Relaxed crystal structures

Mn6Co5In (Cmmm), relaxed in r2SCAN:
{"group": "Cmmm", "cell": {"a": 4.16, "b": 12.472, "c": 5.97}, "sites": [["Mn", "4k", 0, 0, 0.2222], ["Mn", "8n", 0, 0.3237, 0.2387], ["Co", "2b", 0.5, 0, 0], ["Co", "4i", 0, 0.1649, 0], ["Co", "4j", 0, 0.165, 0.5], ["In", "2c", 0.5, 0, 0.5]]}

Mn6Co5Al (Cmmm), relaxed in r2SCAN:
{"group": "Cmmm", "cell": {"a": 4.081, "b": 12.249, "c": 5.786}, "sites": [["Mn", "4k", 0, 0, 0.2366], ["Mn", "8n", 0, 0.3281, 0.2454], ["Co", "2b", 0.5, 0, 0], ["Co", "4i", 0, 0.1647, 0], ["Co", "4j", 0, 0.1627, 0.5], ["Al", "2c", 0.5, 0, 0.5]]}

Tc6Co5Ga (Pmma), relaxed in r2SCAN:
{"group": "Pmma", "cell": {"a": 12.676, "b": 5.276, "c": 4.522}, "sites": [["Tc", "4k", 0.25, 0.2446, 0.1628], ["Tc", "8l", 0.0788, 0.2481, 0.831], ["Co", "2e", 0.25, 0, 0.657], ["Co", "4i", 0.0838, 0, 0.3385], ["Co", "4j", 0.0813, 0.5, 0.3396], ["Ga", "2f", 0.25, 0.5, 0.6553]]}

Mn6Rh5Ga (Cmmm), relaxed in r2SCAN:
{"group": "Cmmm", "cell": {"a": 3.886, "b": 11.592, "c": 7.342}, "sites": [["Mn", "4k", 0, 0, 0.2394], ["Mn", "8n", 0, 0.3308, 0.2457], ["Rh", "2b", 0.5, 0, 0], ["Rh", "4i", 0, 0.166, 0], ["Rh", "4j", 0, 0.1607, 0.5], ["Ga", "2c", 0.5, 0, 0.5]]}

Mn6Rh5Al (Cmmm), relaxed in r2SCAN:
{"group": "Cmmm", "cell": {"a": 3.874, "b": 11.555, "c": 7.389}, "sites": [["Mn", "4k", 0, 0, 0.2376], ["Mn", "8n", 0, 0.3305, 0.2452], ["Rh", "2b", 0.5, 0, 0], ["Rh", "4i", 0, 0.1662, 0], ["Rh", "4j", 0, 0.1588, 0.5], ["Al", "2c", 0.5, 0, 0.5]]}
